Relaxed surfaces of Nb (P42/mnm)

Miller indices refer to the conventional cell with roughly a = 10.2 Å, c = 5.3 Å. A slab's termination, or an adsorbate's site, needn't be the most stable one. Unless it was free, the lattice is the bulk crystal's, which may come from another functional.

A (301) slab (Nb120), relaxed in r2SCAN:
120
Lattice="10.1854 0 0 0 19.0117 0 0 0 26.8516" pbc="T T F"
Nb 3.583 16.369 7.972
Nb 5.809 2.629 8.347
Nb 9.713 9.832 8.255
Nb 9.438 12.293 8.341
Nb 5.611 18.963 8.295
Nb 6.333 15.707 8.354
Nb 8.441 1.146 8.567
Nb 2.547 9.024 8.622
Nb 6.961 10.573 8.604
Nb 2.694 18.804 8.611
Nb 3.255 3.796 8.744
Nb 5.914 5.429 8.789
Nb 1.776 13.297 8.779
Nb 9.04 15.186 8.925
Nb 4.94 8.484 8.963
Nb 0.123 18.144 9.009
Nb 0.586 5.218 9.596
Nb 7.715 8.204 9.555
Nb 4.11 11.279 9.74
Nb 4.413 14.425 9.687
Nb 0.978 1.962 9.764
Nb 8.234 3.3 9.809
Nb 7.049 12.867 9.759
Nb 7.645 17.748 9.781
Nb 3.142 6.336 9.936
Nb 1.847 15.96 9.952
Nb 0.367 8.083 10.195
Nb 1.358 11.047 10.284
Nb 4.752 17.428 10.312
Nb 3.805 1.537 10.351
Nb 6.449 1.166 10.913
Nb 5.419 4.188 10.865
Nb 8.857 10.67 10.894
Nb 9.81 13.74 10.915
Nb 8.387 5.716 11.01
Nb 5.756 7.122 11.189
Nb 6.921 15.201 11.206
Nb 2.579 4 11.412
Nb 3.217 8.673 11.369
Nb 6.106 10.147 11.439
Nb 2.486 13.475 11.444
Nb 9.579 16.674 11.369
Nb 1.872 18.257 11.387
Nb 9.207 0.741 11.471
Nb 0.019 3.645 11.948
Nb 5.099 13.026 11.974
Nb 1.072 6.504 12.444
Nb 8.332 7.968 12.471
Nb 7.596 3.226 12.597
Nb 0.652 9.593 12.618
Nb 7.711 12.695 12.623
Nb 4.019 15.868 12.558
Nb 7.028 17.451 12.607
Nb 4.476 0.011 12.67
Nb 1.915 1.473 12.832
Nb 3.222 10.968 12.832
Nb 4.796 2.899 13.083
Nb 3.821 6.052 13.06
Nb 0.364 12.472 13.166
Nb 1.335 15.501 13.195
Nb 6.428 5.683 13.657
Nb 5.457 8.712 13.686
Nb 8.913 15.131 13.792
Nb 9.889 18.285 13.769
Nb 7.008 0.699 14.02
Nb 8.315 10.215 14.02
Nb 9.568 2.161 14.182
Nb 1.936 3.733 14.244
Nb 2.619 8.489 14.229
Nb 5.744 11.591 14.234
Nb 9.112 5.316 14.294
Nb 2.503 17.958 14.255
Nb 3.24 13.216 14.38
Nb 6.164 14.679 14.408
Nb 0.007 8.157 14.878
Nb 5.112 17.539 14.904
Nb 4.114 1.431 15.381
Nb 7.579 7.709 15.407
Nb 1.013 11.037 15.413
Nb 7.672 17.184 15.44
Nb 6.965 2.927 15.464
Nb 4.487 4.51 15.483
Nb 8.31 12.511 15.483
Nb 1.828 5.982 15.645
Nb 0.664 14.062 15.663
Nb 3.294 15.467 15.842
Nb 1.357 1.006 15.938
Nb 4.717 7.444 15.936
Nb 3.764 10.513 15.957
Nb 0.326 16.996 15.987
Nb 8.898 0.635 16.501
Nb 9.844 3.756 16.539
Nb 6.45 10.137 16.568
Nb 5.459 13.101 16.657
Nb 6.94 5.223 16.9
Nb 8.234 14.848 16.915
Nb 3.141 17.883 17.042
Nb 6.071 0.21 17.087
Nb 2.552 3.435 17.07
Nb 1.957 8.317 17.093
Nb 9.203 9.905 17.112
Nb 9.506 6.758 17.164
Nb 2.622 12.98 17.297
Nb 5.678 15.966 17.256
Nb 5.216 3.039 17.843
Nb 3.948 5.998 17.927
Nb 10.032 12.7 17.888
Nb 6.869 7.886 18.073
Nb 0.821 15.754 18.063
Nb 8.348 17.388 18.107
Nb 7.787 2.38 18.241
Nb 1.869 10.61 18.247
Nb 7.639 12.16 18.23
Nb 3.349 1.026 18.285
Nb 1.241 5.477 18.497
Nb 4.345 8.891 18.51
Nb 0.717 18.555 18.505
Nb 0.518 2.221 18.557
Nb 4.621 11.352 18.597
Nb 8.676 4.814 18.88

A (100) slab (Nb120), relaxed in r2SCAN:
120
Lattice="5.351 0 0 0 20.3709 0 0 0 35.1509" pbc="T T F"
Nb 2.676 15.185 7.589
Nb 0 1.167 8.062
Nb 2.676 2.381 8.088
Nb 0 11.463 8.063
Nb 2.676 12.638 8.08
Nb 0 3.691 8.643
Nb 2.676 10.07 8.729
Nb 0 14.128 8.695
Nb 2.676 20.201 8.69
Nb 1.446 6.974 9.351
Nb 3.905 6.974 9.351
Nb 1.366 16.992 9.396
Nb 3.985 16.992 9.396
Nb 0 9.497 9.693
Nb 0 19.62 9.74
Nb 2.676 4.331 9.766
Nb 2.676 14.537 10.14
Nb 1.355 1.79 10.701
Nb 3.996 1.79 10.701
Nb 1.346 11.994 10.729
Nb 4.005 11.994 10.729
Nb 0 4.674 11.076
Nb 2.676 9.122 11.318
Nb 0 14.888 11.286
Nb 2.676 19.326 11.346
Nb 0 7.538 11.727
Nb 0 17.743 11.812
Nb 2.676 6.323 12.033
Nb 2.676 16.58 12.19
Nb 0 10.142 12.493
Nb 0 20.349 12.519
Nb 2.676 3.743 12.72
Nb 2.676 13.944 12.905
Nb 0 2.635 13.204
Nb 0 12.786 13.245
Nb 2.676 1.087 13.559
Nb 2.676 11.225 13.581
Nb 0 5.42 13.699
Nb 0 15.634 13.849
Nb 1.346 8.279 14.263
Nb 4.005 8.279 14.263
Nb 1.35 18.525 14.33
Nb 4.001 18.525 14.33
Nb 2.676 5.738 14.841
Nb 2.676 15.947 14.962
Nb 0 0.674 15.178
Nb 0 10.816 15.168
Nb 1.331 3.256 15.727
Nb 4.02 3.256 15.727
Nb 1.331 13.402 15.779
Nb 4.02 13.402 15.779
Nb 2.676 0.364 16.267
Nb 2.676 10.512 16.269
Nb 0 6.176 16.426
Nb 0 16.352 16.523
Nb 2.676 7.745 16.835
Nb 2.676 17.933 16.893
Nb 0 8.869 17.187
Nb 0 19.052 17.229
Nb 2.676 5.114 17.54
Nb 2.676 15.257 17.611
Nb 0 1.319 17.922
Nb 0 11.502 17.963
Nb 2.676 2.437 18.258
Nb 2.676 12.626 18.316
Nb 0 4.019 18.628
Nb 0 14.195 18.725
Nb 2.676 9.858 18.882
Nb 2.676 20.007 18.884
Nb 1.331 6.969 19.372
Nb 4.02 6.969 19.372
Nb 1.331 17.115 19.424
Nb 4.02 17.115 19.424
Nb 0 9.555 19.983
Nb 0 19.697 19.973
Nb 2.676 4.424 20.189
Nb 2.676 14.633 20.31
Nb 1.35 1.846 20.821
Nb 4.001 1.846 20.821
Nb 1.346 12.092 20.888
Nb 4.005 12.092 20.888
Nb 0 4.737 21.301
Nb 0 14.951 21.451
Nb 2.676 9.146 21.57
Nb 2.676 19.284 21.592
Nb 0 7.585 21.906
Nb 0 17.736 21.947
Nb 2.676 6.427 22.245
Nb 2.676 16.628 22.431
Nb 0 0.022 22.632
Nb 0 10.229 22.658
Nb 2.676 3.79 22.96
Nb 2.676 14.048 23.118
Nb 0 2.628 23.339
Nb 0 12.833 23.424
Nb 2.676 1.045 23.805
Nb 2.676 11.249 23.833
Nb 0 5.483 23.865
Nb 0 15.697 24.075
Nb 1.346 8.377 24.422
Nb 4.005 8.377 24.422
Nb 1.355 18.581 24.45
Nb 3.996 18.581 24.45
Nb 2.676 5.834 25.011
Nb 0 0.751 25.411
Nb 2.676 16.04 25.385
Nb 0 10.874 25.458
Nb 1.366 3.379 25.755
Nb 3.985 3.379 25.755
Nb 1.446 13.397 25.8
Nb 3.905 13.397 25.8
Nb 2.676 10.301 26.422
Nb 2.676 0.17 26.461
Nb 0 6.243 26.456
Nb 0 16.68 26.508
Nb 2.676 7.733 27.07
Nb 0 8.908 27.088
Nb 2.676 17.99 27.063
Nb 0 19.204 27.088
Nb 2.676 5.186 27.562

A (201) slab (Nb90), relaxed in r2SCAN:
90
Lattice="10.1854 0 0 0 14.7742 0 0 0 25.898" pbc="T T F"
Nb 9.729 14.624 7.745
Nb 2.545 13.752 7.926
Nb 1.169 6.289 8.084
Nb 6.959 0.413 8.204
Nb 4.887 13.127 8.169
Nb 9.384 2.363 8.32
Nb 3.551 5.892 8.281
Nb 8.36 7.579 8.258
Nb 0.558 9.854 8.348
Nb 2.902 10.914 8.721
Nb 7.721 12.699 8.728
Nb 1.732 3.286 8.771
Nb 6.373 5.579 8.863
Nb 5.619 8.478 9.181
Nb 4.157 0.971 9.423
Nb 0.338 12.569 9.355
Nb 9.21 5.095 9.462
Nb 2.758 8.306 9.638
Nb 7.1 2.46 9.782
Nb 8.423 9.953 9.779
Nb 1.351 0.697 9.887
Nb 4.413 4.014 9.982
Nb 5.673 11.308 9.994
Nb 0.126 7.808 10.258
Nb 8.862 0.154 10.461
Nb 3.207 12.895 10.578
Nb 1.894 5.422 10.718
Nb 7.573 7.264 10.843
Nb 6.107 14.233 10.878
Nb 4.737 6.747 11.088
Nb 9.857 3.167 11.151
Nb 1.061 10.578 11.259
Nb 2.502 2.728 11.546
Nb 8.312 11.995 11.506
Nb 6.98 4.5 11.625
Nb 3.788 9.978 11.704
Nb 5.123 2.214 11.951
Nb 0.669 13.601 11.994
Nb 6.429 9.56 12.175
Nb 9.602 5.933 12.256
Nb 3.245 0.069 12.428
Nb 1.889 7.531 12.414
Nb 7.717 1.762 12.547
Nb 9.14 9.061 12.821
Nb 5.448 12.44 12.799
Nb 0.355 1.492 13.099
Nb 4.047 4.871 13.077
Nb 2.624 12.17 13.351
Nb 6.982 6.401 13.484
Nb 8.337 13.863 13.47
Nb 4.509 7.999 13.642
Nb 1.336 4.371 13.723
Nb 5.762 0.33 13.904
Nb 0.03 11.718 13.947
Nb 8.881 3.953 14.194
Nb 1.887 9.432 14.273
Nb 3.22 1.937 14.392
Nb 7.595 11.204 14.352
Nb 6.154 3.353 14.639
Nb 4.764 10.765 14.746
Nb 9.83 7.185 14.81
Nb 1.014 14.473 15.02
Nb 2.48 6.668 15.055
Nb 6.986 8.51 15.18
Nb 8.3 1.037 15.32
Nb 3.769 13.778 15.437
Nb 5.219 6.124 15.64
Nb 0.58 2.624 15.904
Nb 9.506 9.917 15.916
Nb 6.444 13.235 16.011
Nb 3.331 3.978 16.119
Nb 2.008 11.471 16.116
Nb 7.851 5.626 16.26
Nb 4.118 8.837 16.436
Nb 5.43 1.363 16.542
Nb 9.249 12.96 16.475
Nb 0.526 5.454 16.717
Nb 1.281 8.353 17.035
Nb 6.825 10.646 17.127
Nb 2.628 1.233 17.17
Nb 7.995 3.018 17.177
Nb 5.651 4.078 17.55
Nb 3.268 6.353 17.64
Nb 8.643 8.04 17.617
Nb 4.292 11.568 17.578
Nb 9.979 0.805 17.729
Nb 1.866 13.518 17.694
Nb 6.262 7.643 17.814
Nb 7.637 0.18 17.972
Nb 4.637 14.082 18.153

A (101) slab (Nb90), relaxed in r2SCAN with the first 32 atoms held:
90
Lattice="10.1854 0 0 0 11.5055 0 0 0 28.9913" pbc="T T F"
Nb 4.402 1.58 12.127
Nb 0.691 7.333 12.127
Nb 9.827 0.383 12.756
Nb 5.451 6.136 12.756
Nb 1.837 2.724 13.026
Nb 2.661 5.589 13.043
Nb 3.255 8.477 13.026
Nb 2.432 11.342 13.043
Nb 0 4.977 13.365
Nb 5.093 10.73 13.365
Nb 6.93 1.478 13.703
Nb 7.525 4.365 13.686
Nb 8.348 7.23 13.703
Nb 7.753 10.118 13.686
Nb 4.735 3.819 13.973
Nb 0.358 9.572 13.973
Nb 9.494 2.622 14.602
Nb 5.784 8.375 14.602
Nb 4 1.436 15.225
Nb 1.093 7.189 15.225
Nb 1.837 3.977 15.412
Nb 3.255 9.73 15.412
Nb 1.308 0.786 15.567
Nb 3.784 6.539 15.567
Nb 8.877 0.152 15.9
Nb 6.401 5.905 15.9
Nb 6.93 2.713 16.054
Nb 8.348 8.466 16.054
Nb 9.093 5.254 16.241
Nb 6.185 11.007 16.241
Nb 4.402 4.069 16.864
Nb 0.691 9.821 16.864
Nb 0.66 5.125 7.641
Nb 2.618 3.123 8.28
Nb 5.545 3.82 8.34
Nb 2.292 8.75 8.285
Nb 9.803 9.69 8.293
Nb 3.077 5.827 8.43
Nb 0.134 2.497 8.455
Nb 2.042 11.425 8.478
Nb 4.971 8.508 8.57
Nb 7.516 1.899 8.827
Nb 7.76 7.655 8.828
Nb 8.464 4.554 9.102
Nb 6.87 10.279 9.071
Nb 4.751 1.48 9.387
Nb 0.29 7.16 9.426
Nb 9.486 0.225 9.847
Nb 5.754 6.008 9.803
Nb 1.055 4.643 10.516
Nb 4.024 10.447 10.467
Nb 1.87 1.467 10.608
Nb 3.237 7.277 10.639
Nb 3.781 4.057 10.841
Nb 1.307 9.807 10.842
Nb 6.95 0.276 11.232
Nb 6.416 3.457 11.151
Nb 8.845 9.168 11.153
Nb 8.301 6.032 11.264
Nb 9.127 2.748 11.437
Nb 6.138 8.504 11.436
Nb 9.812 2.903 17.533
Nb 5.458 8.675 17.519
Nb 2.647 8.061 17.733
Nb 2.411 2.318 17.764
Nb 1.846 5.191 17.808
Nb 3.244 10.955 17.876
Nb 5.077 1.708 18.053
Nb 0.005 7.423 18.109
Nb 7.724 1.103 18.334
Nb 6.913 4.006 18.444
Nb 7.553 6.843 18.36
Nb 8.313 9.761 18.436
Nb 4.725 6.318 18.644
Nb 0.34 0.596 18.854
Nb 9.492 5.111 19.503
Nb 5.726 10.893 19.514
Nb 4.025 3.9 19.758
Nb 0.955 9.619 19.755
Nb 3.172 0.957 20.133
Nb 1.252 3.316 20.163
Nb 2.093 6.534 20.19
Nb 3.824 8.801 20.171
Nb 6.346 8.263 20.448
Nb 8.791 2.597 20.453
Nb 6.193 2.041 20.649
Nb 9.079 7.934 20.667
Nb 8.399 11.093 20.661
Nb 6.64 5.393 20.792
Nb 4.364 6.114 21.517

A (101) slab (Nb90), relaxed in r2SCAN:
90
Lattice="10.1854 0 0 0 11.5055 0 0 0 28.6583" pbc="T T F"
Nb 8.29 3.65 7.721
Nb 6.988 9.402 7.721
Nb 6.311 0.926 7.791
Nb 8.968 6.679 7.791
Nb 8.85 0.215 8.006
Nb 6.428 5.968 8.006
Nb 0.703 4.898 8.296
Nb 4.389 10.651 8.296
Nb 2.704 2.963 9.085
Nb 5.598 3.714 9.118
Nb 2.389 8.716 9.085
Nb 9.68 9.467 9.118
Nb 3.192 5.705 9.277
Nb 1.9 11.458 9.277
Nb 0.103 2.469 9.496
Nb 4.99 8.221 9.496
Nb 7.597 1.925 10.004
Nb 7.681 7.678 10.004
Nb 8.419 4.758 10.053
Nb 6.859 10.511 10.053
Nb 4.729 1.335 10.226
Nb 0.364 7.088 10.226
Nb 9.55 0.16 10.877
Nb 5.728 5.913 10.877
Nb 1.091 4.631 11.366
Nb 4.002 10.384 11.366
Nb 1.885 1.464 11.555
Nb 3.207 7.217 11.555
Nb 3.761 3.99 11.734
Nb 1.332 9.743 11.734
Nb 6.4 3.447 12.171
Nb 8.878 9.199 12.171
Nb 6.946 0.275 12.308
Nb 8.332 6.028 12.308
Nb 9.128 2.781 12.487
Nb 6.15 8.534 12.487
Nb 4.409 1.537 13.085
Nb 0.683 7.29 13.085
Nb 9.847 0.392 13.745
Nb 5.431 6.145 13.745
Nb 1.865 2.683 13.953
Nb 2.649 5.546 13.955
Nb 3.228 8.435 13.953
Nb 2.443 11.299 13.955
Nb 0 4.977 14.329
Nb 5.093 10.73 14.329
Nb 6.958 1.519 14.705
Nb 7.536 4.408 14.703
Nb 8.32 7.272 14.705
Nb 7.742 10.161 14.703
Nb 4.754 3.81 14.913
Nb 0.338 9.562 14.913
Nb 9.502 2.665 15.573
Nb 5.776 8.418 15.573
Nb 4.036 1.421 16.171
Nb 1.057 7.174 16.171
Nb 1.853 3.927 16.35
Nb 3.239 9.68 16.35
Nb 1.307 0.755 16.488
Nb 3.785 6.508 16.488
Nb 8.854 0.212 16.924
Nb 6.424 5.965 16.924
Nb 6.978 2.738 17.103
Nb 8.3 8.491 17.103
Nb 9.095 5.323 17.293
Nb 6.183 11.076 17.293
Nb 4.457 4.042 17.781
Nb 0.635 9.795 17.781
Nb 9.822 2.867 18.432
Nb 5.456 8.62 18.432
Nb 1.766 5.197 18.606
Nb 3.326 10.95 18.606
Nb 2.504 2.277 18.654
Nb 2.588 8.029 18.654
Nb 5.196 1.733 19.162
Nb 10.083 7.486 19.162
Nb 6.993 4.25 19.381
Nb 8.285 10.002 19.381
Nb 0.505 0.488 19.541
Nb 4.587 6.241 19.541
Nb 7.796 1.239 19.573
Nb 7.482 6.992 19.573
Nb 9.482 5.057 20.362
Nb 5.796 10.809 20.362
Nb 3.758 3.987 20.652
Nb 1.335 9.74 20.652
Nb 3.197 0.552 20.937
Nb 1.218 3.276 20.867
Nb 1.896 6.305 20.937
Nb 3.875 9.029 20.867

A (211) slab (Nb90), relaxed in r2SCAN:
90
Lattice="11.5055 0 0 -4.9774 13.9105 0 0 0 24.8705" pbc="T T F"
Nb 6.963 9.049 7.406
Nb 5.783 0.46 7.765
Nb 1.459 8.693 7.821
Nb -4.21 13.074 7.81
Nb 6.721 3.581 7.992
Nb 4.482 8.057 8.132
Nb 1.894 3.899 8.286
Nb 5.556 11.097 8.282
Nb 4.212 5.088 8.388
Nb 10.201 2.84 8.53
Nb -0.519 6.14 8.557
Nb 0.456 11.541 8.631
Nb -2.826 10.636 8.737
Nb 6.549 6.554 8.764
Nb 2.766 12.751 8.929
Nb -1.819 13.468 8.86
Nb 4.283 2.175 9.201
Nb -2.677 7.878 9.23
Nb 10.124 0.103 9.362
Nb 1.951 6.677 9.586
Nb 3.065 9.715 9.589
Nb 7.442 1.876 9.658
Nb 1.104 1.472 9.757
Nb 8.793 4.808 9.893
Nb -0.139 9.199 9.899
Nb 6.29 9.234 10.323
Nb 0.209 4.376 10.366
Nb 5.897 4.355 10.482
Nb -4.006 12.251 10.527
Nb 0.502 13.764 10.465
Nb 3.089 3.874 10.877
Nb 4.616 11.793 10.913
Nb 4.374 6.994 10.959
Nb -1.21 11.711 11.043
Nb 9.921 2.294 11.159
Nb -0.829 7.008 11.343
Nb 1.719 11.282 11.485
Nb 7.561 6.53 11.591
Nb -2.854 9.474 11.694
Nb 8.017 0.215 11.773
Nb 2.951 0.651 11.882
Nb 1.672 8.388 11.942
Nb 5.391 2.05 12.29
Nb 6.282 13.815 12.296
Nb 0.775 2.724 12.435
Nb 4.039 9.679 12.435
Nb 7.665 3.398 12.58
Nb 1.797 5.543 12.574
Nb 6.407 10.97 12.928
Nb -1.401 4.797 12.989
Nb 5.039 5.232 13.098
Nb -0.573 9.884 13.176
Nb 0.518 12.828 13.28
Nb 6.36 8.076 13.386
Nb -2.598 12.35 13.528
Nb 3.135 3.153 13.711
Nb -2.217 7.647 13.827
Nb 3.705 12.364 13.912
Nb 9.967 1.573 13.993
Nb 3.463 7.565 13.957
Nb 0.579 7.107 14.344
Nb 7.159 1.093 14.389
Nb 7.577 5.594 14.406
Nb 1.341 1.071 14.505
Nb 1.789 10.124 14.548
Nb 4.263 0.64 14.978
Nb -3.288 10.159 14.971
Nb 0.447 3.976 15.114
Nb 5.614 3.571 15.213
Nb 5.014 9.643 15.282
Nb 6.128 12.681 15.285
Nb 2.932 5.344 15.509
Nb -0.749 11.48 15.64
Nb 8.773 3.272 15.67
Nb 5.313 6.607 15.942
Nb -1.608 5.89 16.011
Nb -0.6 8.722 16.133
Nb 1.53 12.804 16.107
Nb 7.623 7.817 16.24
Nb 2.855 2.608 16.341
Nb -2.907 13.218 16.313
Nb 8.844 0.36 16.482
Nb -0.343 1.548 16.585
Nb 2.523 8.261 16.589
Nb 3.597 11.301 16.738
Nb 6.335 1.867 16.878
Nb 6.62 10.665 17.049
Nb 7.273 4.987 17.105
Nb 0.783 6.284 17.06
Nb 1.116 10.309 17.465

A (210) slab (Nb90), relaxed in r2SCAN with the first 35 atoms held:
90
Lattice="5.351 0 0 0 22.7753 0 0 0 28.3616" pbc="T T F"
Nb 1.328 0.188 11.862
Nb 4.023 0.188 11.862
Nb 2.676 8.1 11.945
Nb 0 10.015 12.05
Nb 2.676 15.678 11.987
Nb 0 20.009 12.506
Nb 0 7.244 12.746
Nb 2.676 3.089 12.829
Nb 2.676 18.427 12.848
Nb 2.676 10.816 12.906
Nb 0 17.273 13.052
Nb 0 4.555 13.317
Nb 0 14.612 13.582
Nb 2.676 21.069 13.729
Nb 2.676 6.021 13.806
Nb 2.676 13.458 13.787
Nb 0 1.866 13.889
Nb 0 11.876 14.129
Nb 2.676 16.208 14.648
Nb 0 21.87 14.585
Nb 2.676 1.01 14.69
Nb 1.328 8.923 14.773
Nb 4.023 8.923 14.773
Nb 0 6.363 15.388
Nb 1.347 19.042 15.407
Nb 4.004 19.042 15.407
Nb 2.676 11.388 15.595
Nb 1.347 3.733 15.782
Nb 4.004 3.733 15.782
Nb 0 16.412 15.802
Nb 1.328 13.853 16.417
Nb 4.023 13.853 16.417
Nb 2.676 6.568 16.542
Nb 2.676 21.765 16.5
Nb 0 0.905 16.605
Nb 2.676 2.17 7.726
Nb 2.676 17.547 7.674
Nb 0 18.8 7.806
Nb 0 16.375 8.101
Nb 2.676 4.976 8.238
Nb 0 6.202 8.327
Nb 2.676 19.898 8.265
Nb 2.676 12.28 8.631
Nb 0 3.615 8.704
Nb 0 13.533 8.683
Nb 2.676 7.368 9.029
Nb 0 1.056 9.134
Nb 2.676 22.607 9.172
Nb 0 11.008 9.257
Nb 2.676 15.136 9.347
Nb 0 20.908 9.657
Nb 0 8.102 10.083
Nb 2.676 2.62 10.154
Nb 2.676 10.232 10.169
Nb 1.326 18.006 10.317
Nb 4.025 18.006 10.317
Nb 0 15.4 10.73
Nb 1.366 5.404 10.91
Nb 3.985 5.404 10.91
Nb 2.676 20.518 10.996
Nb 0 2.76 11.337
Nb 1.33 12.829 11.263
Nb 4.021 12.829 11.263
Nb 0 10.969 17.042
Nb 2.676 9.376 17.348
Nb 0 20.87 17.315
Nb 2.676 16.732 17.355
Nb 2.676 1.718 17.509
Nb 0 8.184 17.603
Nb 0 18.182 17.829
Nb 0 5.54 18.098
Nb 2.676 4.342 18.29
Nb 2.676 12.089 18.383
Nb 2.676 19.689 18.42
Nb 0 15.431 18.5
Nb 0 2.756 18.76
Nb 2.676 7.148 19.217
Nb 0 12.812 19.197
Nb 1.34 22.579 19.151
Nb 4.011 22.579 19.151
Nb 2.676 14.661 19.304
Nb 1.232 9.949 19.702
Nb 4.119 9.949 19.702
Nb 0 20.027 19.912
Nb 1.464 17.403 20.031
Nb 3.887 17.403 20.031
Nb 2.676 2.294 20.215
Nb 0 7.336 20.427
Nb 1.286 4.793 20.652
Nb 4.065 4.793 20.652

A (001) slab (Nb60), relaxed in r2SCAN:
60
Lattice="10.1854 0 0 0 10.1854 0 0 0 25.5009" pbc="T T F"
Nb 1.972 1.972 7.613
Nb 8.213 8.213 7.613
Nb 7.532 0.604 8.611
Nb 9.582 2.653 8.611
Nb 0.604 7.532 8.611
Nb 2.653 9.582 8.611
Nb 0 0 8.654
Nb 4.597 1.263 8.94
Nb 1.263 4.597 8.94
Nb 8.923 5.589 8.94
Nb 5.589 8.923 8.94
Nb 3.831 3.831 9.046
Nb 6.354 6.354 9.046
Nb 7.066 3.119 9.913
Nb 3.119 7.066 9.913
Nb 1.804 1.804 10.209
Nb 8.382 8.382 10.209
Nb 6.436 0.34 11.34
Nb 9.129 1.057 11.317
Nb 9.845 3.749 11.34
Nb 5.093 5.093 11.273
Nb 0.34 6.436 11.34
Nb 1.057 9.129 11.317
Nb 3.749 9.845 11.34
Nb 4.424 2.422 11.524
Nb 2.422 4.424 11.524
Nb 7.763 5.761 11.524
Nb 5.761 7.763 11.524
Nb 6.955 3.23 12.658
Nb 3.23 6.955 12.658
Nb 1.862 1.862 12.842
Nb 8.323 8.323 12.842
Nb 7.515 0.668 13.977
Nb 9.517 2.67 13.977
Nb 0.668 7.515 13.977
Nb 2.67 9.517 13.977
Nb 0 0 14.228
Nb 4.752 1.344 14.161
Nb 4.036 4.036 14.184
Nb 1.344 4.752 14.161
Nb 8.842 5.433 14.161
Nb 6.15 6.15 14.184
Nb 5.433 8.842 14.161
Nb 6.897 3.289 15.292
Nb 3.289 6.897 15.292
Nb 1.973 1.973 15.588
Nb 8.212 8.212 15.588
Nb 8.924 1.261 16.455
Nb 1.261 8.924 16.455
Nb 6.356 0.496 16.561
Nb 9.689 3.83 16.561
Nb 0.496 6.356 16.561
Nb 3.83 9.689 16.561
Nb 5.093 5.093 16.847
Nb 4.489 2.44 16.89
Nb 2.44 4.489 16.89
Nb 7.746 5.696 16.89
Nb 5.696 7.746 16.89
Nb 7.065 3.121 17.888
Nb 3.121 7.065 17.888
